Relaxed structures: Pnma La2TiO5(001) on I-42d CuInS2(110)

2 cells of La2TiO5(001) on 2 of CuInS2(110), with [010] along [1-10]; the film is strained by +1.0% and −0.8% in the plane and +0.0% along its normal. The learned potential PET-MAD placed the film on the substrate, for up to three pairs of terminations. DFT then relaxed up to 6 Å on each side of the interface, with the rest of the substrate held and the rest of the film rigid, and the same atoms of each slab alone.

The interface (24 Cu, 24 In, 32 La, 80 O, 48 S and 16 Ti atoms), relaxed in r2SCAN+rVV10:
224
Lattice="4.4591 6.3681 0 -9.0945 6.3681 0 0 0 60.48" pbc="T T F"
S 1.046 3.769 7.837
S -1.272 10.137 7.837
S -1.075 0.843 7.96
S -3.393 7.211 7.96
Cu -0.854 2.984 8.637
In -5.427 5.997 8.569
In 1.35 5.997 8.569
Cu -3.172 9.352 8.637
Cu -4.719 3.312 9.818
Cu 2.058 3.312 9.818
S -2.435 3.916 9.906
S -4.753 10.284 9.906
In -9.027 6.399 9.986
In -2.251 6.399 9.986
S -6.765 7.344 10.126
S 0.012 7.344 10.126
S -5.639 4.064 11.811
S 1.138 4.064 11.811
In -1.183 3.179 11.92
Cu -5.688 6.367 11.92
Cu 1.089 6.367 11.92
In -3.501 9.547 11.92
S -3.504 7.072 12.045
S 3.273 7.072 12.045
S -6.908 7.072 13.757
S -0.131 7.072 13.757
Cu 0 0 13.87
In -4.547 3.184 13.87
In 2.229 3.184 13.87
Cu -2.318 6.368 13.87
S -2.231 4.072 13.983
S -4.549 10.441 13.983
S -1.072 0.888 15.701
S -3.39 7.256 15.701
Cu -1.159 3.184 15.813
In -5.706 6.368 15.813
In 1.071 6.368 15.813
Cu -3.477 9.552 15.813
S 1.028 3.888 15.926
S -1.29 10.256 15.926
S -2.36 3.888 17.644
S -4.678 10.256 17.644
In 0 0 17.757
Cu -4.547 3.184 17.757
Cu 2.23 3.184 17.757
In -2.318 6.368 17.757
S -6.778 7.256 17.87
S -0.001 7.257 17.87
S -5.619 4.072 19.588
S 1.157 4.073 19.588
In -1.159 3.184 19.7
Cu -5.706 6.368 19.7
Cu 1.071 6.368 19.7
In -3.477 9.552 19.7
S -3.519 7.072 19.813
S 3.257 7.072 19.813
S -6.908 7.072 21.531
S -0.131 7.072 21.531
Cu 0 0 21.644
In -4.547 3.184 21.644
In 2.23 3.184 21.644
Cu -2.318 6.368 21.644
S -2.231 4.072 21.757
S -4.549 10.441 21.757
S -1.072 0.888 23.475
S -3.39 7.256 23.475
Cu -1.159 3.184 23.587
In -5.706 6.368 23.587
In 1.071 6.368 23.587
Cu -3.477 9.552 23.587
S 1.028 3.888 23.7
S -1.29 10.256 23.7
S -2.383 3.884 25.366
S -4.688 10.272 25.422
In -2.308 6.376 25.53
In 4.421 6.361 25.532
Cu -6.859 9.534 25.517
S 0.026 7.245 25.638
Cu -0.121 9.559 25.587
S -6.83 7.237 25.657
S -3.814 7.218 27.331
In -1.145 3.148 27.358
S 1.21 4.014 27.408
In -3.35 9.654 27.436
S -5.508 4.03 27.504
Cu -5.922 6.269 27.543
Cu 1.146 6.341 27.48
S 3.331 7.038 27.694
Cu -2.323 6.409 28.659
S -0.323 7.12 29.068
S -2.382 4.28 29.212
In -6.645 9.174 29.224
Cu -8.912 6.242 29.487
S -4.425 10.295 29.611
S -6.659 6.755 29.664
In -0.021 9.418 29.782
O 1.462 3.645 30.856
O -0.83 0.687 31.047
La 1.43 6.123 31.086
O -1.365 10.293 31.284
La -0.881 3.034 31.374
O -3.898 7.519 31.409
O 1.188 8.62 31.552
Ti -5.014 6.084 31.756
Ti -2.846 9.088 31.814
O -0.578 5.297 32.013
La -8.686 6.124 32.844
O -6.225 6.752 32.833
O -3.958 10.02 32.802
La -6.4 9.297 32.889
O 0.528 2.092 33.136
O -4.026 5.286 33.08
O 2.643 5.273 33.062
O -1.935 8.366 33.219
La 0.308 9.266 33.554
La -1.711 5.975 33.765
O -1.825 3.526 34.103
O 0.454 6.957 34.394
O -1.046 0.767 34.701
Ti -0.376 2.622 34.687
O 1.068 4.039 34.73
Ti 1.837 5.858 34.691
O -7.705 5.437 35.012
O -5.496 8.646 34.988
La -5.469 6.231 35.335
La -3.227 9.423 35.347
O -5.285 3.746 35.66
O -3.066 6.914 35.69
O -0.057 2.449 36.494
O 2.173 5.633 36.494
La -9.006 6.34 36.813
La -6.776 9.524 36.813
O -6.734 7.138 37.262
O -4.504 10.323 37.262
O -4.315 5.428 37.516
O -2.085 8.613 37.516
Ti -5.019 3.543 37.558
Ti -2.79 6.727 37.558
O -3.606 2.615 38.089
O -1.376 5.799 38.089
La -1.251 3.292 38.536
La 0.978 6.476 38.536
O -1.256 0.911 38.687
O 0.974 4.095 38.687
O -5.802 4.096 39.195
O -3.572 7.28 39.195
La -5.798 6.478 39.345
La -3.569 9.662 39.345
O -8.152 5.8 39.792
O -5.923 8.984 39.792
Ti -0.473 0.355 40.327
Ti 1.757 3.539 40.327
O 0.235 2.242 40.37
O 2.464 5.427 40.37
O -2.185 3.947 40.62
O 0.045 7.131 40.62
La -4.456 3.155 41.067
La -2.226 6.34 41.067
O -4.602 5.632 41.385
O -2.372 8.816 41.385
O -0.735 0.545 42.183
O 1.494 3.729 42.183
La -0.884 3.022 42.497
La 1.345 6.205 42.497
O -3.149 2.231 42.947
O -0.92 5.415 42.947
O -5.571 3.934 43.196
Ti -4.875 5.815 43.239
O -3.341 7.118 43.196
Ti -2.646 8.999 43.239
O -6.286 6.753 43.757
O -4.056 9.937 43.757
La -8.641 6.071 44.227
La -6.412 9.255 44.227
O 0.457 2.085 44.376
O 2.687 5.269 44.376
O -4.092 5.272 44.884
O -1.862 8.457 44.884
La -4.094 2.888 45.029
La -1.864 6.072 45.029
O -1.74 3.566 45.49
O 0.49 6.75 45.49
Ti -0.328 2.634 46.016
Ti 1.901 5.818 46.016
O -1.027 0.751 46.057
O 1.202 3.935 46.057
O -7.696 5.422 46.314
O -5.466 8.606 46.314
La -5.431 6.205 46.763
La -3.201 9.389 46.763
O -5.283 3.731 47.079
O -3.054 6.915 47.079
O -0.032 2.428 47.873
O 2.198 5.612 47.873
La -8.976 6.315 48.193
La -6.746 9.499 48.193
O -6.707 7.101 48.605
O -4.478 10.286 48.605
Ti -4.933 3.501 48.866
O -4.243 5.372 48.853
Ti -2.704 6.685 48.866
O -2.013 8.556 48.853
O -3.494 2.482 49.127
O -1.264 5.666 49.127
La -1.357 3.357 49.942
La 0.872 6.541 49.942
O -1.223 0.887 50.258
O 1.006 4.072 50.258
O -5.696 4.019 50.543
O -3.466 7.203 50.543
La -5.715 6.406 50.755
La -3.485 9.59 50.755
O -8.138 5.732 50.956
O -5.909 8.916 50.956
Ti -0.347 0.276 51.68
Ti 1.883 3.46 51.68
O -2.336 4.045 51.794
O -0.107 7.229 51.794
O 0.626 1.964 52.13
O 2.856 5.148 52.13
La -4.609 3.272 52.458
La -2.38 6.456 52.458
O -4.583 5.611 52.678
O -2.353 8.795 52.678

The strained slab of Pnma La2TiO5(001) alone (32 La, 80 O and 16 Ti atoms), relaxed in r2SCAN+rVV10:
128
Lattice="4.4591 6.3681 0 -9.0945 6.3681 0 0 0 35.84" pbc="T T F"
O -0.781 0.579 7.058
O 1.448 3.763 7.058
La -0.769 2.942 7.305
La 1.46 6.126 7.305
O -5.981 4.221 7.552
O -3.751 7.405 7.552
O -3.037 2.156 7.891
O -0.807 5.34 7.891
Ti -5.006 5.902 8.001
Ti -2.776 9.086 8.001
O -6.295 6.811 8.756
O -4.066 9.995 8.756
La -8.723 6.139 8.947
La -6.494 9.323 8.947
O 0.377 2.139 9.185
O 2.607 5.323 9.185
O -4.128 5.291 9.428
O -1.898 8.475 9.428
La -4.014 2.838 9.774
La -1.784 6.022 9.774
O -1.847 3.692 10.499
O 0.383 6.876 10.499
O -1.125 0.818 10.837
Ti -0.41 2.678 10.834
O 1.105 4.002 10.837
Ti 1.82 5.862 10.834
O -7.74 5.452 11.106
O -5.51 8.636 11.106
La -5.475 6.237 11.499
La -3.246 9.421 11.499
O -5.308 3.745 11.813
O -3.079 6.93 11.813
O -0.069 2.451 12.624
O 2.161 5.635 12.624
La -9.018 6.341 12.943
La -6.788 9.525 12.943
O -6.746 7.14 13.392
O -4.517 10.324 13.392
O -4.327 5.43 13.646
O -2.098 8.614 13.646
Ti -5.032 3.544 13.688
Ti -2.802 6.728 13.688
O -3.618 2.616 14.219
O -1.389 5.801 14.219
La -1.264 3.293 14.666
La 0.966 6.477 14.666
O -1.268 0.912 14.817
O 0.962 4.096 14.817
O -5.814 4.097 15.325
O -3.585 7.281 15.325
La -5.811 6.479 15.475
La -3.581 9.663 15.475
O -8.165 5.801 15.922
O -5.935 8.985 15.922
Ti -0.485 0.356 16.457
O 0.222 2.244 16.5
Ti 1.744 3.54 16.457
O 2.452 5.428 16.5
O -2.197 3.949 16.75
O 0.032 7.133 16.75
La -4.468 3.157 17.197
La -2.239 6.341 17.197
O -4.614 5.633 17.515
O -2.385 8.817 17.515
O -0.748 0.546 18.313
O 1.482 3.73 18.313
La -0.897 3.023 18.627
La 1.333 6.207 18.627
O -3.162 2.232 19.076
O -0.932 5.416 19.076
O -5.583 3.935 19.326
O -3.353 7.119 19.326
Ti -4.888 5.816 19.369
Ti -2.658 9 19.369
O -6.298 6.754 19.887
O -4.069 9.938 19.887
La -8.654 6.072 20.357
La -6.424 9.256 20.357
O 0.445 2.086 20.506
O 2.675 5.27 20.506
O -4.104 5.274 21.014
O -1.875 8.458 21.014
La -4.106 2.889 21.159
La -1.877 6.074 21.159
O -1.752 3.567 21.62
O 0.477 6.751 21.62
Ti -0.341 2.635 22.146
Ti 1.889 5.819 22.146
O -1.04 0.752 22.187
O 1.19 3.936 22.187
O -7.708 5.423 22.444
O -5.478 8.607 22.444
La -5.443 6.207 22.893
La -3.213 9.391 22.893
O -5.296 3.732 23.209
O -3.066 6.916 23.209
O -0.044 2.429 24.003
O 2.185 5.614 24.003
La -8.988 6.316 24.322
La -6.759 9.501 24.322
O -6.719 7.103 24.735
O -4.49 10.287 24.735
Ti -4.946 3.502 24.996
O -4.255 5.373 24.983
Ti -2.716 6.686 24.996
O -2.025 8.557 24.983
O -3.506 2.483 25.257
O -1.276 5.668 25.257
La -1.37 3.358 26.072
La 0.86 6.542 26.072
O -1.236 0.889 26.388
O 0.994 4.073 26.388
O -5.708 4.02 26.673
O -3.479 7.204 26.673
La -5.727 6.407 26.885
La -3.497 9.591 26.885
O -8.151 5.733 27.086
O -5.921 8.917 27.086
Ti -0.359 0.277 27.81
Ti 1.871 3.461 27.81
O -2.349 4.046 27.924
O -0.119 7.23 27.924
O 0.614 1.965 28.26
O 2.843 5.149 28.26
La -4.622 3.274 28.588
La -2.392 6.458 28.588
O -4.595 5.612 28.808
O -2.365 8.796 28.808

The interface (24 Cu, 24 In, 32 La, 80 O, 48 S and 16 Ti atoms), relaxed in r2SCAN+rVV10:
224
Lattice="4.4591 6.3681 0 -9.0945 6.3681 0 0 0 60.48" pbc="T T F"
S 1.046 3.769 7.041
S -1.272 10.137 7.041
S -1.075 0.843 7.165
S -3.393 7.211 7.165
Cu -0.854 2.984 7.841
In -5.427 5.997 7.774
In 1.35 5.997 7.774
Cu -3.172 9.352 7.841
Cu -4.719 3.312 9.023
Cu 2.058 3.312 9.023
S -2.435 3.916 9.11
S -4.753 10.284 9.11
In -9.027 6.399 9.19
In -2.251 6.399 9.19
S -6.765 7.344 9.33
S 0.012 7.344 9.33
S -5.639 4.064 11.016
S 1.138 4.064 11.016
In -1.183 3.179 11.125
Cu -5.688 6.367 11.125
Cu 1.089 6.367 11.125
In -3.501 9.547 11.125
S -3.504 7.072 11.25
S 3.273 7.072 11.25
S -6.908 7.072 12.962
S -0.131 7.072 12.962
Cu 0 0 13.075
In -4.547 3.184 13.075
In 2.229 3.184 13.075
Cu -2.318 6.368 13.075
S -2.231 4.072 13.188
S -4.549 10.441 13.188
S -1.072 0.888 14.905
S -3.39 7.256 14.905
Cu -1.159 3.184 15.018
In -5.706 6.368 15.018
In 1.071 6.368 15.018
Cu -3.477 9.552 15.018
S 1.028 3.888 15.131
S -1.29 10.256 15.131
S -2.36 3.888 16.849
S -4.678 10.256 16.849
In 0 0 16.962
Cu -4.547 3.184 16.962
Cu 2.23 3.184 16.962
In -2.318 6.368 16.962
S -6.778 7.256 17.075
S -0.001 7.257 17.075
S -5.619 4.072 18.792
S 1.157 4.073 18.792
In -1.159 3.184 18.905
Cu -5.706 6.368 18.905
Cu 1.071 6.368 18.905
In -3.477 9.552 18.905
S -3.519 7.072 19.018
S 3.257 7.072 19.018
S -6.908 7.072 20.736
S -0.131 7.072 20.736
Cu 0 0 20.849
In -4.547 3.184 20.849
In 2.23 3.184 20.849
Cu -2.318 6.368 20.849
S -2.231 4.072 20.962
S -4.549 10.441 20.962
S -1.072 0.888 22.679
S -3.39 7.256 22.679
Cu -1.159 3.184 22.792
In -5.706 6.368 22.792
In 1.071 6.368 22.792
Cu -3.477 9.552 22.792
S 1.028 3.888 22.905
S -1.29 10.256 22.905
S -4.707 10.265 24.524
In -2.26 6.23 24.633
S -2.387 3.794 24.703
In -0.017 0.012 24.752
Cu 2.179 3.294 24.808
Cu -0.151 9.573 24.801
S -6.776 7.311 24.866
S -0.059 7.282 24.857
Cu -5.457 6.137 26.231
S 1.246 4.19 26.633
S 3.011 7.115 26.63
In -3.64 9.456 26.558
In -0.879 3.179 26.7
S -1.254 10.359 26.749
S -3.408 6.966 26.819
Cu 0.786 6.402 26.886
Cu -4.878 12.228 28.021
Cu -1.634 6.29 28.143
S -5.12 10.06 28.416
In -4.075 3.269 28.549
S -7.688 7.146 28.778
S -1.821 4.145 28.85
S 0.194 7.251 28.968
La -4.786 7.308 29.675
O -4.835 4.861 29.914
La -2.729 10.677 29.863
O -2.847 8.381 30.12
In -8.091 7.376 31.165
O -6.099 7.852 31.528
O -3.527 6.403 31.671
O -3.619 11.719 31.672
Ti -4.32 4.658 31.807
Ti -2.114 7.885 31.778
O -1.345 9.673 31.787
O -2.956 3.639 32.394
O -0.731 6.867 32.422
O -0.352 1.88 32.51
La -0.58 4.406 32.648
La 1.646 7.522 32.653
O 1.58 5.223 32.854
O -2.95 8.38 33.348
O -5.123 5.211 33.384
La -5.166 7.591 33.601
La -2.929 10.77 33.647
O -5.208 9.987 34.206
O 0.895 3.283 34.438
Ti 2.448 4.624 34.418
O 3.185 6.554 34.426
O -7.386 6.784 34.37
Ti 0.269 1.415 34.464
O -1.454 4.968 34.703
O 0.795 8.167 34.708
La -1.504 7.391 35.143
La -3.74 4.214 35.167
O -3.843 6.669 35.51
O -1.618 9.841 35.509
O -0.039 1.625 36.278
O 2.191 4.809 36.278
La -0.184 4.102 36.597
La 2.045 7.287 36.597
O -2.456 3.304 37.046
O -0.226 6.488 37.046
O -4.875 5.014 37.3
Ti -4.171 6.9 37.342
O -2.646 8.198 37.3
Ti -1.941 10.084 37.342
O -5.584 7.827 37.873
O -3.355 11.011 37.873
La -7.939 7.151 38.32
La -5.709 10.335 38.32
O 1.16 3.164 38.472
O 3.39 6.348 38.472
O -3.388 6.347 38.98
O -1.158 9.53 38.98
La -3.392 3.965 39.129
La -1.162 7.149 39.129
O -1.038 4.643 39.576
O 1.192 7.827 39.576
Ti 0.377 3.72 40.111
Ti 2.607 6.904 40.111
O -0.33 1.832 40.155
O 1.899 5.016 40.155
O -7.005 6.495 40.404
O -4.776 9.679 40.404
La -4.734 7.287 40.851
La -2.505 10.471 40.851
O -4.588 4.811 41.169
O -2.358 7.995 41.169
O 0.64 3.529 41.967
O 2.869 6.714 41.967
La -8.306 7.421 42.281
La -6.076 10.605 42.281
O -6.04 8.212 42.731
O -3.811 11.396 42.731
Ti -4.315 4.628 43.023
O -3.619 6.509 42.981
Ti -2.085 7.812 43.023
O -1.39 9.693 42.981
O -2.904 3.69 43.541
O -0.675 6.874 43.541
La -0.548 4.372 44.011
La 1.681 7.556 44.011
O -0.553 1.99 44.161
O 1.677 5.174 44.161
O -5.098 5.17 44.668
O -2.868 8.354 44.668
La -5.096 7.554 44.813
La -2.867 10.738 44.813
O -7.45 6.877 45.275
O -5.22 10.061 45.275
Ti 0.233 1.441 45.8
O 0.932 3.324 45.842
Ti 2.462 4.625 45.8
O 3.162 6.508 45.842
O -1.494 5.021 46.098
O 0.735 8.205 46.098
La -3.759 4.237 46.547
La -1.53 7.421 46.547
O -3.907 6.712 46.863
O -1.677 9.896 46.863
O -0.082 1.661 47.641
O 2.148 4.845 47.641
La -0.183 4.106 47.968
La 2.047 7.29 47.968
O -2.5 3.354 48.46
O -0.271 6.538 48.46
O -4.945 5.068 48.641
O -2.715 8.252 48.641
Ti -4.238 6.937 48.692
Ti -2.009 10.121 48.692
O -5.688 7.96 48.882
O -3.458 11.144 48.882
La -7.844 7.099 49.65
La -5.615 10.283 49.65
O 1.127 3.188 49.878
O 3.356 6.372 49.878
O -3.386 6.348 50.267
O -1.156 9.532 50.267
La -3.491 4.046 50.432
La -1.262 7.23 50.432
O -1.07 4.723 50.995
O 1.16 7.907 50.995
Ti 0.33 3.743 51.449
Ti 2.56 6.927 51.449
O -0.489 1.944 51.559
O 1.741 5.128 51.559
O -7.17 6.666 51.776
O -4.941 9.85 51.776
O 0.957 3.303 53.276
O 3.186 6.487 53.276
La -8.293 7.406 53.339
La -6.063 10.59 53.339

The strained slab of Pnma La2TiO5(001) alone (32 La, 80 O and 16 Ti atoms), relaxed in r2SCAN+rVV10:
128
Lattice="4.4591 6.3681 0 -9.0945 6.3681 0 0 0 38.4" pbc="T T F"
O -4.936 4.963 7.539
La -4.776 7.234 7.458
O -2.698 8.164 7.54
La -2.573 10.438 7.475
O -5.879 8 9.008
O -3.675 11.205 9.022
O -3.505 6.345 9.248
O -1.314 9.556 9.281
Ti -4.357 4.569 9.386
Ti -2.128 7.754 9.386
O -2.956 3.576 9.842
O -0.715 6.776 9.841
La -0.598 4.31 10.477
La 1.63 7.495 10.481
O -0.671 1.991 10.575
O 1.556 5.172 10.575
O -5.161 5.149 10.947
O -2.947 8.31 10.947
La -5.296 7.598 11.177
La -3.048 10.77 11.172
O -7.473 6.745 11.913
O -5.239 9.937 11.913
Ti 0.171 1.397 12.159
O 0.876 3.278 12.216
Ti 2.402 4.584 12.159
O 3.099 6.467 12.218
O -1.592 5.004 12.427
O 0.636 8.19 12.431
La -3.892 4.245 12.902
La -1.664 7.427 12.902
O -4.003 6.694 13.209
O -1.772 9.878 13.206
O -0.159 1.63 13.998
O 2.071 4.814 13.998
La -0.304 4.107 14.316
La 1.926 7.291 14.316
O -2.576 3.309 14.765
O -0.346 6.493 14.765
O -4.995 5.019 15.02
O -2.765 8.203 15.02
Ti -4.29 6.904 15.061
Ti -2.061 10.088 15.061
O -5.704 7.832 15.593
O -3.474 11.016 15.593
La -8.058 7.155 16.04
La -5.829 10.339 16.04
O 1.04 3.168 16.191
O 3.27 6.352 16.191
O -3.508 6.351 16.699
O -1.278 9.535 16.699
La -3.511 3.969 16.848
La -1.282 7.153 16.848
O -1.157 4.647 17.296
O 1.072 7.831 17.296
Ti 0.258 3.724 17.831
Ti 2.487 6.908 17.831
O -0.45 1.837 17.874
O 1.78 5.021 17.874
O -7.125 6.5 18.123
O -4.895 9.684 18.123
La -4.854 7.292 18.571
La -2.624 10.476 18.571
O -4.708 4.815 18.889
O -2.478 8 18.889
O 0.52 3.534 19.686
O 2.75 6.718 19.686
La 0.669 1.058 20.001
La 2.899 4.242 20.001
O -6.16 8.216 20.45
O -3.931 11.4 20.45
Ti -4.434 4.632 20.743
O -3.739 6.513 20.7
Ti -2.205 7.816 20.743
O -1.509 9.698 20.7
O -3.024 3.695 21.26
O -0.794 6.879 21.26
La -0.668 4.376 21.731
La 1.561 7.56 21.731
O -0.672 1.994 21.88
O 1.557 5.178 21.88
O -5.218 5.175 22.387
O -2.988 8.359 22.387
La -5.216 7.559 22.533
La -2.986 10.743 22.533
O -7.57 6.881 22.994
O -5.34 10.066 22.994
Ti 0.113 1.445 23.52
Ti 2.343 4.629 23.52
O 0.812 3.328 23.561
O 3.042 6.512 23.561
O -1.614 5.026 23.817
O 0.615 8.21 23.817
La -3.879 4.242 24.266
La -1.649 7.426 24.266
O -4.026 6.717 24.582
O -1.797 9.901 24.582
O -0.201 1.665 25.36
O 2.028 4.849 25.36
La -0.303 4.11 25.687
La 1.927 7.295 25.687
O -2.62 3.358 26.179
O -0.39 6.542 26.179
O -5.065 5.072 26.36
Ti -4.358 6.942 26.411
O -2.835 8.257 26.36
Ti -2.129 10.126 26.411
O -5.808 7.964 26.602
O -3.578 11.148 26.602
La -7.964 7.103 27.369
La -5.734 10.287 27.369
O 1.007 3.192 27.597
O 3.237 6.376 27.597
O -3.506 6.352 27.987
O -1.276 9.536 27.987
La -3.611 4.051 28.151
La -1.381 7.235 28.151
O -1.189 4.728 28.715
O 1.04 7.912 28.715
Ti 0.211 3.748 29.169
Ti 2.44 6.932 29.169
O -0.609 1.948 29.278
O 1.621 5.132 29.278
O -7.29 6.67 29.495
O -5.06 9.855 29.495
O 0.837 3.308 30.996
O 3.067 6.492 30.996
La 0.682 1.042 31.059
La 2.912 4.226 31.059

The interface (24 Cu, 24 In, 32 La, 80 O, 48 S and 16 Ti atoms), relaxed in r2SCAN+rVV10:
224
Lattice="4.4591 6.3681 0 -9.0945 6.3681 0 0 0 60.48" pbc="T T F"
S 1.046 3.769 6.611
S -1.272 10.137 6.611
S -1.075 0.843 6.735
S -3.393 7.211 6.735
In -5.427 5.997 7.344
In 1.35 5.997 7.344
Cu -0.854 2.984 7.412
Cu -3.172 9.352 7.412
Cu -4.719 3.312 8.593
Cu 2.058 3.312 8.593
S -2.435 3.916 8.681
S -4.753 10.284 8.681
In -9.027 6.399 8.761
In -2.251 6.399 8.761
S -6.765 7.344 8.901
S 0.012 7.344 8.901
S -5.639 4.064 10.586
S 1.138 4.064 10.586
In -1.183 3.179 10.695
Cu -5.688 6.367 10.695
Cu 1.089 6.367 10.695
In -3.501 9.547 10.695
S -3.504 7.072 10.82
S 3.273 7.072 10.82
S -6.908 7.072 12.532
S -0.131 7.072 12.532
Cu 0 0 12.645
In -4.547 3.184 12.645
In 2.229 3.184 12.645
Cu -2.318 6.368 12.645
S -2.231 4.072 12.758
S -4.549 10.441 12.758
S -1.072 0.888 14.476
S -3.39 7.256 14.476
Cu -1.159 3.184 14.588
In -5.706 6.368 14.588
In 1.071 6.368 14.588
Cu -3.477 9.552 14.588
S 1.028 3.888 14.701
S -1.29 10.256 14.701
S -2.36 3.888 16.419
S -4.678 10.256 16.419
In 0 0 16.532
Cu -4.547 3.184 16.532
Cu 2.23 3.184 16.532
In -2.318 6.368 16.532
S -6.778 7.256 16.645
S -0.001 7.257 16.645
S -5.619 4.072 18.363
S 1.157 4.073 18.363
In -1.159 3.184 18.475
Cu -5.706 6.368 18.475
Cu 1.071 6.368 18.475
In -3.477 9.552 18.475
S -3.519 7.072 18.588
S 3.257 7.072 18.588
S -6.908 7.072 20.306
S -0.131 7.072 20.306
Cu 0 0 20.419
In -4.547 3.184 20.419
In 2.23 3.184 20.419
Cu -2.318 6.368 20.419
S -2.231 4.072 20.532
S -4.549 10.441 20.532
S -1.072 0.888 22.25
S -3.39 7.256 22.25
Cu -1.159 3.184 22.362
In -5.706 6.368 22.362
In 1.071 6.368 22.362
Cu -3.477 9.552 22.362
S 1.028 3.888 22.475
S -1.29 10.256 22.475
S -2.317 3.859 24.198
S -4.746 10.293 24.15
In -2.289 6.359 24.278
Cu -0.052 9.496 24.313
Cu 2.152 3.276 24.401
In 4.388 6.382 24.361
S -6.88 7.341 24.358
S 0.056 7.197 24.469
S -5.823 4.249 25.841
In -0.914 3.169 26.147
S -3.762 7.126 26.114
In -3.597 9.594 26.236
Cu -6.018 6.529 26.283
S 1.348 4.052 26.417
Cu 1.153 6.372 26.444
S 3.352 7.076 26.553
In 0.079 9.397 27.292
Cu -2.219 6.329 27.43
S -2.369 4.195 27.987
S -0.327 7.185 28.053
Cu -8.876 6.22 28.359
S -6.671 6.696 28.399
In -6.5 9.077 28.378
S -4.354 10.284 28.426
O 1.541 3.479 29.955
O 3.721 6.661 30.04
La -0.944 2.757 30.198
La 1.349 5.991 30.155
O -0.214 4.66 31.406
O 1.908 7.951 31.393
O 0.324 1.934 31.967
Ti 1.696 3.345 31.997
O 2.532 5.134 31.975
Ti 3.969 6.493 31.965
O -5.983 8.735 32.493
O -3.732 11.883 32.504
La -5.78 6.212 32.944
La -3.543 9.391 32.956
O -3.611 7.062 33.065
O -1.375 10.249 33.068
O 3.253 7.008 33.647
O 1.021 3.819 33.672
La -1.251 3.034 33.773
La 0.989 6.23 33.767
O -1.29 5.444 34.38
O 0.943 8.626 34.399
Ti -2.741 6.459 34.65
O -4.263 5.149 34.705
O -2.036 8.335 34.703
Ti -0.509 9.646 34.652
O -6.7 6.86 34.952
O -4.472 10.042 34.958
La -6.742 9.259 35.411
La -4.518 12.447 35.402
O -0.062 2.206 35.711
O 2.168 5.394 35.709
O -3.035 6.663 36.507
O -0.805 9.847 36.507
La -5.412 5.952 36.826
La -3.183 9.136 36.826
O -5.439 8.36 37.275
O -3.209 11.544 37.275
O 1.221 3.68 37.529
O 3.451 6.864 37.529
Ti -0.31 2.373 37.571
Ti 1.92 5.557 37.571
O -1.665 3.384 38.102
O 0.565 6.568 38.102
La -1.834 5.828 38.549
La 0.395 9.012 38.549
O -4.07 5.01 38.7
O -1.841 8.194 38.7
O 0.478 1.827 39.209
O 2.708 5.011 39.209
La -6.379 9.013 39.358
La -4.15 12.197 39.358
O -6.212 6.569 39.805
O -3.982 9.753 39.805
Ti -4.86 5.555 40.34
Ti -2.631 8.739 40.34
O -3.329 6.866 40.383
O -1.099 10.05 40.383
O -0.899 5.175 40.633
O 1.33 8.359 40.633
La -0.867 2.77 41.08
La 1.363 5.954 41.08
O 1.51 3.48 41.398
O 3.74 6.664 41.398
O -4.592 5.374 42.196
O -2.362 8.558 42.196
La -2.214 6.081 42.51
La 0.016 9.265 42.51
O -2.182 3.682 42.96
O 0.047 6.866 42.96
O 0.246 1.989 43.209
O 2.476 5.173 43.209
Ti 1.776 3.286 43.252
Ti 4.006 6.47 43.252
O -5.955 8.649 43.77
O -3.725 11.833 43.77
La -5.79 6.202 44.24
La -3.56 9.386 44.24
O -3.553 7.021 44.389
O -1.323 10.205 44.389
O 0.998 3.836 44.897
O 3.228 7.02 44.897
La -1.241 3.019 45.042
La 0.988 6.203 45.042
O -1.41 5.463 45.504
O 0.82 8.647 45.504
Ti -2.768 6.47 46.029
Ti -0.539 9.654 46.029
O -4.298 5.17 46.07
O -2.069 8.354 46.07
O -6.723 6.869 46.327
O -4.494 10.053 46.327
La -6.761 9.265 46.776
La -4.532 12.45 46.776
O -0.043 2.189 47.092
O 2.187 5.373 47.092
O -3.017 6.646 47.894
O -0.788 9.83 47.894
La -5.423 5.956 48.241
La -3.194 9.14 48.241
O -5.476 8.367 48.624
O -3.246 11.551 48.624
O 1.222 3.675 48.884
O 3.452 6.859 48.884
Ti -0.316 2.388 48.956
Ti 1.913 5.572 48.956
O -1.749 3.388 49.269
O 0.481 6.572 49.269
La -1.854 5.83 49.815
La 0.375 9.014 49.815
O -4.006 4.965 49.988
O -1.777 8.149 49.988
O 0.536 1.784 50.527
O 2.766 4.968 50.527
La -6.395 9.012 50.625
La -4.166 12.196 50.625
O -6.189 6.494 50.836
O -3.959 9.678 50.836
Ti -4.889 5.583 51.671
O -3.22 6.788 51.717
Ti -2.659 8.767 51.671
O -0.99 9.972 51.717
O -5.108 5.738 53.43
O -2.879 8.922 53.43
O -2.877 4.169 53.677
O -0.647 7.353 53.677
La -2.63 6.376 53.975
La -0.4 9.56 53.975
